Relaxed surfaces of Ti31S32 (Cm)

Miller indices refer to the conventional cell with roughly a = 8.6 Å, b = 3.3 Å, c = 67.7 Å, beta = 94.1°. A slab's termination, or an adsorbate's site, needn't be the most stable one. Unless it was free, the lattice is the bulk crystal's, which may come from another functional.

A (20-3) slab (96 S and 93 Ti atoms), relaxed in r2SCAN with the first 63 atoms held:
189
Lattice="3.264 0 0 -1.632 67.9689 0 0 0 26.1742" pbc="T T F"
Ti 0 58.972 11.638
Ti 1.632 63.393 11.606
Ti 1.632 46.128 11.745
Ti 0 50.407 11.709
Ti 1.632 54.687 11.673
Ti 1.632 37.57 11.816
Ti 0 41.849 11.781
Ti 0 24.732 11.923
Ti 1.632 29.011 11.887
Ti 0 33.291 11.852
Ti 1.632 11.894 12.028
Ti 0 16.174 11.993
Ti 1.632 20.453 11.958
S 0 52.861 12.042
S 1.632 57.14 12.01
S 0 61.42 11.996
Ti 1.632 3.333 12.094
Ti 0 7.614 12.063
S 1.632 40.023 12.15
S 0 44.302 12.114
S 1.632 48.582 12.078
Ti 1.632 66.957 12.123
S 1.632 31.465 12.221
S 0 35.744 12.185
S 0 18.627 12.326
S 1.632 22.907 12.291
S 0 27.186 12.256
S 0 1.51 12.447
S 1.632 5.789 12.43
S 0 10.068 12.396
S 1.632 14.348 12.361
S 0 65.206 12.423
Ti 1.632 52.294 13.818
Ti 0 56.574 13.784
Ti 1.632 60.856 13.761
Ti 0 39.456 13.926
Ti 1.632 43.735 13.89
Ti 0 48.014 13.854
Ti 1.632 26.618 14.033
Ti 0 30.898 13.997
Ti 1.632 35.177 13.962
Ti 0 13.78 14.138
Ti 1.632 18.06 14.103
Ti 0 22.339 14.068
S 0 59.026 14.126
S 1.632 63.184 14.136
Ti 1.632 0.936 14.236
Ti 0 5.22 14.208
Ti 1.632 9.501 14.173
S 1.632 46.189 14.224
S 0 50.468 14.188
S 1.632 54.747 14.153
S 0 33.351 14.331
S 1.632 37.63 14.295
S 0 41.909 14.26
S 1.632 20.514 14.437
S 0 24.793 14.402
S 1.632 29.072 14.366
S 0 7.675 14.541
S 1.632 11.955 14.507
S 0 16.234 14.472
S 1.632 3.396 14.569
S 1.632 67.129 14.561
S 1.632 65.768 7.345
S 1.632 61.981 7.526
S 0 49.116 7.638
Ti 1.632 50.963 7.637
S 1.632 53.401 7.602
Ti 0 55.248 7.602
S 0 57.686 7.563
Ti 1.632 59.539 7.552
Ti 0 63.957 7.562
S 1.632 36.273 7.746
Ti 0 38.117 7.743
S 0 40.553 7.71
Ti 1.632 42.397 7.707
S 1.632 44.834 7.674
Ti 0 46.679 7.672
Ti 1.632 25.276 7.849
S 1.632 27.713 7.817
Ti 0 29.557 7.814
S 0 31.993 7.781
Ti 1.632 33.837 7.778
S 0 14.864 7.921
Ti 1.632 16.712 7.919
S 1.632 19.15 7.886
Ti 0 20.995 7.884
S 0 23.432 7.852
S 1.632 1.924 7.967
Ti 0 3.812 8.017
S 0 6.269 7.972
Ti 1.632 8.129 7.985
S 1.632 10.574 7.953
Ti 0 12.424 7.952
Ti 0 67.393 8.011
Ti 0 61.41 9.425
Ti 1.632 48.537 9.543
Ti 0 52.818 9.507
Ti 1.632 57.106 9.469
Ti 1.632 39.976 9.616
Ti 0 44.256 9.58
Ti 0 27.137 9.722
Ti 1.632 31.417 9.687
Ti 0 35.696 9.651
Ti 1.632 14.295 9.827
Ti 0 18.577 9.792
Ti 1.632 22.857 9.757
S 0 63.778 9.844
Ti 0 1.431 9.913
Ti 1.632 5.719 9.887
Ti 0 10.01 9.859
S 0 55.266 9.932
S 1.632 59.563 9.888
S 1.632 42.421 10.039
S 0 46.701 10.003
S 1.632 50.982 9.967
S 0 29.582 10.145
S 1.632 33.861 10.11
S 0 38.141 10.074
S 1.632 16.741 10.25
S 0 21.022 10.215
S 1.632 25.302 10.18
S 0 3.887 10.343
S 1.632 8.171 10.315
S 0 12.458 10.283
S 0 67.6 10.321
Ti 1.632 58.439 15.909
Ti 0 45.63 16.039
Ti 1.632 49.908 16.003
Ti 0 54.181 15.963
Ti 0 62.857 15.991
Ti 1.632 32.794 16.147
Ti 0 37.073 16.111
Ti 1.632 41.352 16.076
Ti 1.632 24.236 16.218
Ti 0 28.515 16.183
S 0 56.61 16.238
S 1.632 60.89 16.18
Ti 0 11.406 16.323
Ti 1.632 15.681 16.288
Ti 0 19.958 16.253
S 0 48.061 16.317
S 1.632 52.337 16.282
Ti 0 2.873 16.383
Ti 1.632 7.137 16.356
S 1.632 35.226 16.424
S 0 39.504 16.389
S 1.632 43.783 16.353
S 0 22.389 16.53
S 1.632 26.668 16.495
S 0 30.946 16.46
Ti 0 66.459 16.515
S 1.632 1.035 16.642
S 1.632 9.562 16.634
S 0 13.835 16.6
S 1.632 18.111 16.565
S 0 5.298 16.664
S 1.632 64.671 16.874
Ti 1.632 55.966 17.906
Ti 0 60.21 17.863
Ti 0 43.141 18.022
Ti 1.632 47.419 17.986
Ti 0 51.695 17.951
Ti 1.632 30.305 18.129
Ti 0 34.584 18.093
Ti 1.632 38.863 18.058
Ti 0 17.471 18.235
Ti 1.632 21.748 18.199
Ti 0 26.026 18.164
Ti 1.632 4.688 18.338
Ti 0 8.93 18.305
Ti 1.632 13.197 18.27
Ti 0 0.499 18.365
S 0 45.708 18.541
S 1.632 49.984 18.505
S 0 54.26 18.469
S 1.632 58.487 18.457
S 1.632 32.872 18.649
S 0 37.151 18.613
S 1.632 41.43 18.577
S 0 62.293 18.583
S 1.632 24.314 18.719
S 0 28.593 18.684
S 0 11.487 18.826
S 1.632 15.76 18.79
S 0 20.036 18.755
S 0 2.982 18.89
S 1.632 7.222 18.862
S 0 66.9 18.966

A (31-5) slab (160 S and 155 Ti atoms), relaxed in r2SCAN with the first 117 atoms held:
315
Lattice="6.5067 0 0 -2.4394 67.8667 0 0 0 25.3286" pbc="T T F"
S 3.872 12.541 10.678
Ti 1.939 38.51 10.7
S 4.103 61.638 10.744
S 3.203 4.132 10.798
Ti 1.226 29.981 10.781
S 3.392 53.108 10.827
Ti -0.201 12.924 10.941
Ti 0.513 21.453 10.861
S 2.679 44.579 10.909
Ti 5.583 4.248 11.028
S 1.966 36.051 10.99
Ti 0.032 62.023 11.01
S 1.253 27.523 11.071
Ti -0.681 53.492 11.092
S 3.174 0.183 11.181
S -0.172 10.465 11.235
S 0.539 18.994 11.152
Ti -1.393 44.963 11.173
Ti 3.687 27.906 11.335
Ti 4.4 36.434 11.255
S 0.059 59.562 11.3
Ti 2.973 19.377 11.416
S -0.654 51.033 11.382
Ti 5.644 0.675 11.475
Ti 2.26 10.847 11.497
S 4.427 33.975 11.545
S -1.366 42.504 11.464
S 3.714 25.447 11.626
Ti 1.78 51.416 11.647
Ti 2.493 59.945 11.565
S 3 16.919 11.706
Ti 1.068 42.887 11.728
S 2.293 8.39 11.794
Ti 0.355 34.359 11.809
S 3.22 66.015 11.759
Ti -0.359 25.83 11.89
S 1.808 48.957 11.937
S 2.52 57.486 11.856
Ti 5.434 17.302 11.97
S 1.095 40.428 12.019
Ti -0.844 66.404 12.032
Ti 4.721 8.767 12.051
S 0.382 31.9 12.1
Ti -1.552 57.869 12.12
S -0.332 23.371 12.18
Ti 4.242 49.34 12.202
S 5.461 14.843 12.261
Ti 3.529 40.811 12.283
S -0.818 63.94 12.323
S 4.764 6.313 12.361
Ti 2.102 23.754 12.445
Ti 2.816 32.283 12.364
S -1.525 55.41 12.411
Ti 1.388 15.226 12.525
S 4.269 46.881 12.492
Ti 0.684 6.693 12.616
S 3.556 38.352 12.574
Ti 1.619 64.325 12.59
S 4.748 2.522 12.743
S 2.129 21.296 12.735
S 2.843 29.824 12.654
Ti 0.909 55.793 12.675
S 1.416 12.767 12.816
Ti -0.517 38.736 12.838
Ti 0.196 47.264 12.756
S 0.747 4.358 12.936
Ti 5.277 30.207 12.919
S 1.647 61.864 12.882
Ti 4.563 21.679 12.999
S 0.223 44.805 13.047
S 0.936 53.334 12.965
Ti 3.849 13.149 13.079
S -0.49 36.277 13.128
Ti 4.082 62.248 13.148
Ti 3.127 4.474 13.166
S 5.304 27.748 13.209
Ti 3.37 53.717 13.23
S 0.718 0.409 13.319
S 4.59 19.22 13.29
Ti 2.657 45.188 13.311
S 3.879 10.691 13.373
Ti 1.944 36.66 13.393
S 4.109 59.788 13.438
Ti 1.231 28.131 13.473
S 3.397 51.258 13.52
Ti 3.188 0.901 13.613
Ti -0.196 11.073 13.635
Ti 0.517 19.603 13.554
S 2.684 42.729 13.602
S 1.971 34.201 13.683
Ti 0.037 60.171 13.703
S 0.544 17.144 13.844
S 1.258 25.673 13.764
Ti -0.676 51.641 13.785
S -0.163 8.615 13.932
Ti 4.405 34.584 13.947
Ti -1.388 43.113 13.866
S 0.764 66.241 13.897
Ti 3.692 26.056 14.028
S 0.064 57.711 13.993
Ti 2.978 17.527 14.108
S -0.648 49.182 14.075
Ti 2.265 8.992 14.189
S 4.432 32.125 14.238
S -1.361 40.654 14.157
Ti 3.207 66.63 14.17
S 3.719 23.597 14.318
Ti 1.786 49.566 14.339
Ti 2.498 58.095 14.258
S 3.005 15.068 14.399
Ti 1.073 41.037 14.421
S 2.308 6.539 14.499
Ti 0.36 32.508 14.502
S 2.525 55.636 14.548
S 3.233 64.165 14.461
Ti -0.354 23.98 14.583
S 1.813 47.107 14.63
S 1.193 16.399 7.335
S 1.903 24.924 7.254
S 0.499 7.88 7.429
S 1.432 65.465 7.409
S 0.158 48.405 7.547
S 0.713 57.015 7.475
S -0.557 39.871 7.633
S 5.246 31.345 7.711
S 2.277 1.961 7.842
Ti -0.277 50.709 7.843
S 3.872 14.292 7.931
S 4.581 22.816 7.856
Ti -0.993 42.174 7.928
S 3.179 5.763 8.037
Ti 3.443 16.612 8.036
Ti 4.154 25.138 7.959
Ti 4.799 33.645 8.011
S 4.091 63.432 7.998
Ti 2.762 8.066 8.078
S 2.658 46.402 8.146
Ti 2.553 48.776 8.148
S 3.379 54.879 8.074
Ti 3.671 65.781 8.079
S 1.947 37.875 8.245
Ti 1.838 40.246 8.233
Ti 2.976 57.195 8.178
Ti 0.452 23.291 8.303
S 1.251 29.347 8.319
Ti 1.139 31.719 8.313
Ti -0.256 14.76 8.381
S 0.561 20.871 8.398
S 5.758 3.928 8.458
Ti 5.537 6.26 8.451
S -0.15 12.34 8.471
S -0.659 52.979 8.52
Ti -0.748 55.403 8.503
S 0.076 61.45 8.538
Ti -0.041 63.87 8.461
S -1.365 44.448 8.612
Ti -1.508 46.868 8.597
S 4.429 35.918 8.693
Ti 4.288 38.336 8.687
S 3.778 27.4 8.825
Ti 3.581 29.821 8.765
S 3.066 18.864 8.914
Ti 2.897 21.264 8.879
S 5.598 0.092 8.99
S 2.362 10.322 9.008
Ti 2.18 12.735 8.95
Ti 2.413 61.85 9.01
Ti 1.53 3.772 9.057
Ti 1.019 44.734 9.141
Ti 1.705 53.284 9.081
S 2.59 59.444 9.066
Ti 0.304 36.205 9.226
S 1.09 42.317 9.237
S 1.802 50.854 9.154
Ti -0.361 27.677 9.298
S 0.377 33.787 9.318
Ti 1.454 0.539 9.449
Ti 4.726 10.646 9.445
Ti 5.429 19.172 9.371
S -0.383 25.251 9.483
Ti -1.549 59.75 9.508
S 4.715 8.212 9.641
S 5.415 16.731 9.559
Ti 3.517 42.615 9.644
Ti 4.234 51.14 9.556
S -0.89 65.872 9.599
Ti 2.071 25.577 9.704
Ti 2.804 34.085 9.724
S -1.579 57.316 9.718
Ti 1.366 17.047 9.783
S 4.233 48.743 9.845
Ti 1.592 66.154 9.842
Ti 0.667 8.502 9.873
S 3.519 40.213 9.93
Ti 0.887 57.62 9.935
S 2.811 31.685 10.014
Ti 0.185 49.093 10.037
S 2.075 23.147 10.091
Ti -0.527 40.565 10.121
S 1.363 14.618 10.169
Ti 5.268 32.035 10.202
S 1.585 63.723 10.233
S 0.674 6.057 10.259
Ti 4.53 23.515 10.284
S 0.878 55.178 10.306
Ti 3.819 14.994 10.36
S 0.185 46.631 10.369
Ti 4.041 64.106 10.42
Ti 3.131 6.471 10.45
S 5.278 29.569 10.535
S -0.525 38.101 10.455
Ti 3.34 55.566 10.503
S 4.575 21.05 10.627
Ti 2.645 47.04 10.585
S 0.698 2.316 10.739
S 1.096 38.568 14.65
Ti 5.432 15.477 14.682
S 0.385 30.031 14.745
Ti 4.753 6.91 14.795
S -0.329 21.509 14.827
Ti -1.546 56.033 14.843
Ti -0.847 64.595 14.761
S 2.22 2.804 14.918
S 5.462 12.983 14.907
Ti 4.249 47.508 14.936
S 4.862 4.491 15.046
Ti 3.534 38.982 15.008
S -1.505 53.568 15.047
S -0.805 62.095 14.974
Ti 2.826 30.449 15.089
S 4.294 45.042 15.129
Ti 2.1 21.935 15.182
S 3.584 36.519 15.206
Ti 0.708 4.782 15.345
Ti 1.387 13.406 15.266
S 2.847 27.958 15.327
Ti 1.626 62.507 15.349
S 4.792 0.661 15.442
S 2.136 19.438 15.407
Ti 0.904 53.983 15.388
S 1.431 10.901 15.497
Ti -0.511 36.934 15.539
Ti 0.199 45.453 15.47
S 1.654 59.995 15.555
Ti 4.597 19.847 15.731
Ti 5.303 28.368 15.653
S 0.935 51.48 15.674
Ti 0.811 1.104 15.847
Ti 3.892 11.307 15.817
S -0.483 34.426 15.828
S 0.224 42.951 15.752
Ti 4.127 60.411 15.877
S 4.534 17.366 16.041
S 5.255 25.883 15.954
Ti 2.708 43.379 16.04
Ti 3.415 51.913 15.963
S 3.843 8.802 16.139
Ti 1.219 26.299 16.116
Ti 1.998 34.852 16.117
S -1.774 66.469 16.131
Ti 0.501 17.781 16.195
S 4.046 57.926 16.207
Ti 0.67 66.992 16.243
Ti -0.208 9.262 16.283
S 3.32 49.394 16.284
S 1.909 32.335 16.439
S 2.608 40.864 16.361
Ti -0.734 49.88 16.416
Ti 0.018 58.34 16.355
Ti -1.444 41.356 16.495
Ti 3.915 2.614 16.604
S 1.215 23.872 16.601
Ti 3.611 24.285 16.572
Ti 4.344 32.865 16.564
S 0.504 15.353 16.686
Ti 2.899 15.756 16.654
Ti 3.19 64.759 16.716
S -0.027 6.86 16.787
Ti 2.376 7.007 16.777
S -0.013 55.866 16.85
Ti 2.398 56.298 16.782
S 0.769 64.504 16.777
Ti 1.025 39.159 16.901
S -0.689 47.367 16.95
Ti 1.74 47.688 16.865
Ti 0.508 30.487 17.047
S 5.105 38.844 17.019
Ti -0.188 21.976 17.121
S 4.534 30.413 17.11
Ti 5.608 13.456 17.199
S 3.828 21.88 17.189
Ti 5.022 5.049 17.287
S 3.121 13.358 17.27
Ti -1.552 54.008 17.319
S 3.369 62.41 17.339
Ti -0.657 62.576 17.262
S 6.245 3.02 17.361
S 1.882 45.383 17.449
Ti 4.259 45.5 17.397
S 2.588 53.958 17.374
Ti 2.743 28.894 17.471
S 1.166 36.864 17.513
Ti 3.54 36.989 17.47
Ti 1.3 11.877 17.634
Ti 2.022 20.371 17.553
S 0.476 28.12 17.608
S 2.454 0.938 17.689
S 2.744 4.804 17.674
S -0.24 19.602 17.686
Ti 1.561 60.922 17.697
S 5.555 11.078 17.782
S -0.709 60.19 17.832
S 4.348 43.184 17.926
S -1.452 51.704 17.851
S 3.633 34.678 18.004

A (31-2) slab (160 S and 155 Ti atoms), relaxed in r2SCAN with the first 126 atoms held:
315
Lattice="6.5067 0 0 -1.578 67.495 0 0 0 25.2281" pbc="T T F"
S 2.277 11.908 10.641
Ti 2.25 14.383 10.585
Ti 4.548 27.119 10.606
Ti 0.34 39.854 10.626
Ti 2.637 52.591 10.645
S 4.575 24.643 10.661
S 0.367 37.379 10.681
S 2.664 50.115 10.7
S 4.955 62.853 10.713
Ti 4.929 65.334 10.658
Ti 4.711 12.264 10.939
S 4.74 9.788 10.998
S 0.53 22.525 11.016
Ti 0.503 25 10.96
S 2.828 35.26 11.036
Ti 2.801 37.735 10.981
Ti 5.098 50.471 11
Ti 0.886 63.211 11.016
S 5.125 47.996 11.055
S 0.914 60.733 11.073
Ti 0.666 10.144 11.295
Ti 2.964 22.881 11.315
Ti 5.262 35.616 11.336
S 0.699 7.669 11.358
S 2.991 20.406 11.371
S 5.289 33.141 11.391
S 1.08 45.877 11.411
Ti 1.052 48.352 11.355
S 3.376 58.614 11.429
Ti 3.349 61.091 11.374
Ti 3.126 8.02 11.649
S 3.154 1.737 11.744
S 3.17 5.548 11.724
S 5.451 18.287 11.726
Ti 5.425 20.762 11.67
S 1.243 31.022 11.746
Ti 1.216 33.497 11.691
Ti 3.514 46.233 11.71
Ti -0.696 58.97 11.729
S 3.541 43.758 11.766
S -0.669 56.494 11.785
Ti 5.596 5.902 12.015
Ti 1.379 18.643 12.025
Ti 3.677 31.378 12.045
S 5.659 3.547 12.111
S 1.406 16.168 12.08
S 3.704 28.903 12.101
S -0.505 41.639 12.121
Ti -0.532 44.114 12.065
S 1.792 54.375 12.14
Ti 1.765 56.851 12.084
S 4.052 67.074 12.117
Ti 1.532 3.64 12.351
S 3.867 14.048 12.435
Ti 3.84 16.524 12.38
Ti -0.369 29.259 12.4
Ti 1.929 41.995 12.42
Ti 4.226 54.731 12.439
Ti 1.594 0.041 12.456
S -0.342 26.784 12.456
S 1.956 39.52 12.476
S 4.253 52.256 12.495
S 0.031 64.994 12.499
Ti -0.206 14.405 12.734
S -0.179 11.929 12.791
S 2.119 24.665 12.811
Ti 2.092 27.14 12.755
S 4.417 37.401 12.831
Ti 4.39 39.876 12.775
S 0.208 50.137 12.85
Ti 0.181 52.612 12.794
Ti 2.473 65.356 12.808
S 2.499 62.874 12.863
S 2.284 9.81 13.148
Ti 2.255 12.285 13.089
Ti 4.553 25.021 13.11
Ti 0.345 37.757 13.13
Ti 2.642 50.493 13.149
S 4.58 22.546 13.166
S 0.372 35.281 13.186
S 2.669 48.017 13.205
S 4.965 60.754 13.223
Ti 4.937 63.232 13.166
Ti 4.717 10.165 13.445
S 4.749 7.69 13.507
S 0.534 20.427 13.52
Ti 0.508 22.902 13.465
S 2.833 33.162 13.541
Ti 2.806 35.638 13.485
Ti 5.103 48.374 13.505
Ti 0.893 61.112 13.523
S 5.13 45.898 13.56
S 0.92 58.635 13.579
Ti 0.67 8.041 13.799
Ti 2.969 20.783 13.82
Ti 5.267 33.519 13.84
S 0.698 1.759 13.894
S 0.714 5.569 13.874
S 2.995 18.308 13.875
S 5.294 31.043 13.896
S 1.085 43.779 13.915
Ti 1.058 46.255 13.86
S 3.382 56.516 13.934
Ti 3.354 58.992 13.878
Ti 3.14 5.923 14.164
S 5.456 16.189 14.23
Ti 5.429 18.664 14.175
Ti 1.221 31.4 14.195
Ti 3.519 44.136 14.215
Ti -0.691 56.872 14.234
S 3.203 3.568 14.26
S 1.248 28.924 14.251
S 3.546 41.66 14.271
S -0.664 54.396 14.289
S 1.596 67.096 14.267
Ti 5.583 3.662 14.5
Ti 1.384 16.545 14.529
Ti 5.644 0.063 14.606
S 1.411 14.07 14.585
S 3.709 26.805 14.606
Ti 3.682 29.281 14.55
S -0.5 39.541 14.626
Ti -0.527 42.016 14.57
S 1.797 52.277 14.645
Ti 1.77 54.753 14.589
S 4.081 65.015 14.649
S 0.606 1.521 6.786
S 1.513 5.429 7.297
S 3.785 18.128 7.31
S -0.425 30.863 7.331
S 1.874 43.598 7.35
S 4.166 56.343 7.37
S 4.199 3.554 7.506
S -0.206 16.053 7.725
S 2.092 28.789 7.746
Ti 1.139 7.69 7.752
Ti 3.373 20.404 7.819
Ti 5.672 33.14 7.84
S 4.39 41.524 7.766
S 0.178 54.262 7.785
S 2.328 66.992 7.813
Ti 3.895 5.815 7.877
Ti -0.321 18.42 7.944
Ti 1.463 45.875 7.859
Ti 3.76 58.622 7.878
Ti 1.975 31.155 7.966
Ti 4.273 43.89 7.986
Ti 0.059 56.629 8.005
Ti -0.055 3.229 8.142
S 2.284 14.03 8.084
S 4.581 26.765 8.105
S 0.372 39.5 8.125
S 2.668 52.238 8.144
Ti 2.127 16.455 8.222
Ti 4.426 29.188 8.243
S 4.943 65.012 8.154
Ti 0.217 41.924 8.262
Ti 2.513 54.662 8.281
Ti 4.619 67.466 8.257
S 4.756 11.899 8.436
S 0.542 24.635 8.461
S 2.84 37.371 8.482
S 5.137 50.108 8.501
S 0.92 62.876 8.509
Ti 4.66 14.289 8.593
Ti 0.447 27.026 8.613
Ti 2.745 39.762 8.633
S 0.716 9.869 8.706
S 3.002 22.605 8.712
S 5.301 35.34 8.732
Ti 5.041 52.499 8.652
Ti 0.833 65.291 8.665
S 1.091 48.076 8.751
S 3.386 60.827 8.771
Ti 0.594 12.279 8.92
Ti 2.894 25.006 8.941
Ti 5.192 37.742 8.961
Ti 0.983 50.478 8.98
Ti 3.269 63.239 8.994
S 3.17 7.725 9.147
S 5.458 20.428 9.125
S 1.249 33.164 9.146
Ti 3.1 10.139 9.234
S 3.547 45.9 9.165
S -0.664 58.641 9.182
Ti 5.379 22.862 9.264
Ti 1.171 35.598 9.284
Ti 3.468 48.334 9.303
Ti -0.74 61.076 9.316
Ti 5.605 7.941 9.534
S 5.607 5.506 9.593
S 1.375 18.257 9.614
Ti 1.376 20.679 9.564
S 3.673 30.992 9.634
Ti 3.675 33.414 9.585
Ti -0.535 46.15 9.604
Ti 1.761 58.89 9.623
S 5.563 1.703 9.705
S -0.536 43.727 9.654
S 1.759 56.466 9.672
Ti 1.572 5.865 9.827
Ti 3.826 18.595 9.847
S 1.635 3.474 9.901
S 3.832 16.116 9.95
Ti -0.382 31.33 9.867
Ti 1.916 44.066 9.887
Ti 4.212 56.805 9.904
S -0.377 28.852 9.971
S 1.921 41.587 9.991
S 4.217 54.325 10.01
S -0.079 67.104 9.966
Ti 4.046 3.627 10.118
Ti -0.225 16.5 10.205
Ti 2.073 29.235 10.225
Ti 4.371 41.971 10.245
Ti 3.959 -0.001 10.26
S -0.201 14.025 10.326
S 2.097 26.759 10.345
Ti 0.161 54.708 10.264
S 4.395 39.495 10.365
S 0.185 52.232 10.384
S 2.458 64.99 10.398
S 3.875 11.962 14.879
Ti 3.84 14.456 14.948
S -0.336 24.693 14.904
S 1.962 37.428 14.925
S 4.259 50.164 14.944
Ti -0.368 27.188 14.972
Ti 1.93 39.924 14.992
Ti 4.227 52.66 15.011
S 0.038 62.893 14.953
Ti 0.012 65.377 15.004
S -0.139 9.853 15.235
Ti -0.196 12.324 15.283
S 2.146 22.581 15.258
Ti 2.104 25.053 15.307
S 4.444 35.316 15.278
Ti 4.402 37.789 15.327
S 0.235 48.052 15.298
Ti 0.193 50.525 15.346
S 2.529 60.79 15.319
Ti 2.462 63.261 15.374
Ti 2.28 10.24 15.606
Ti 4.569 22.962 15.626
Ti 0.36 35.697 15.646
S 2.331 7.722 15.66
S 4.583 20.443 15.683
S 0.374 33.177 15.704
S 2.672 45.913 15.724
Ti 2.658 48.433 15.666
S 4.967 58.646 15.738
Ti 4.951 61.167 15.685
S 4.834 5.552 16.05
Ti 4.801 8.106 15.989
Ti 0.557 20.834 16.003
Ti 2.855 33.569 16.024
Ti 5.153 46.305 16.043
S 0.467 18.301 16.074
S 2.764 31.034 16.096
S 5.062 43.77 16.116
S 0.853 56.505 16.135
Ti 0.943 59.031 16.06
Ti 0.75 6.04 16.298
Ti 2.909 18.786 16.267
Ti 5.208 31.519 16.288
Ti 0.999 44.255 16.308
Ti 3.299 56.991 16.329
S 4.696 1.855 16.486
Ti 3.309 3.829 16.494
Ti 5.419 16.537 16.532
S -0.863 67.126 16.532
S 2.975 16.283 16.56
S 5.272 29.012 16.581
Ti 1.21 29.267 16.552
S 1.063 41.748 16.601
Ti 3.508 42.003 16.572
S 3.359 54.483 16.62
Ti -0.705 54.741 16.591
Ti 1.736 67.41 16.565
S 5.468 14.127 16.929
Ti 1.407 14.44 16.886
Ti 3.714 27.157 16.91
Ti -0.495 39.892 16.93
Ti 1.803 52.627 16.949
Ti 3.968 65.475 16.924
S 1.26 26.853 16.952
S 3.559 39.588 16.972
S -0.651 52.325 16.991
S 1.561 65.014 17.019
Ti 3.819 12.367 17.162
Ti -0.397 25.091 17.189
Ti 1.902 37.827 17.209
Ti 4.199 50.563 17.228
Ti 0.004 63.217 17.245
S 1.39 11.976 17.254
S 3.681 24.689 17.277
S -0.528 37.425 17.297
S 1.769 50.16 17.316
S 4.063 62.934 17.332
S 1.307 4.146 17.514
Ti -0.198 10.128 17.532
S 3.943 10.007 17.564
S -0.265 22.729 17.592
Ti 2.102 22.82 17.557
S 2.034 35.464 17.612
Ti 4.401 35.554 17.577
S 4.331 48.2 17.631
Ti 0.191 48.29 17.596
S 0.111 60.88 17.64
Ti 2.484 61.037 17.619
S -0.072 7.794 17.809
S 2.189 20.466 17.866
S 4.488 33.201 17.886
S 0.278 45.937 17.906
S 2.583 58.677 17.922
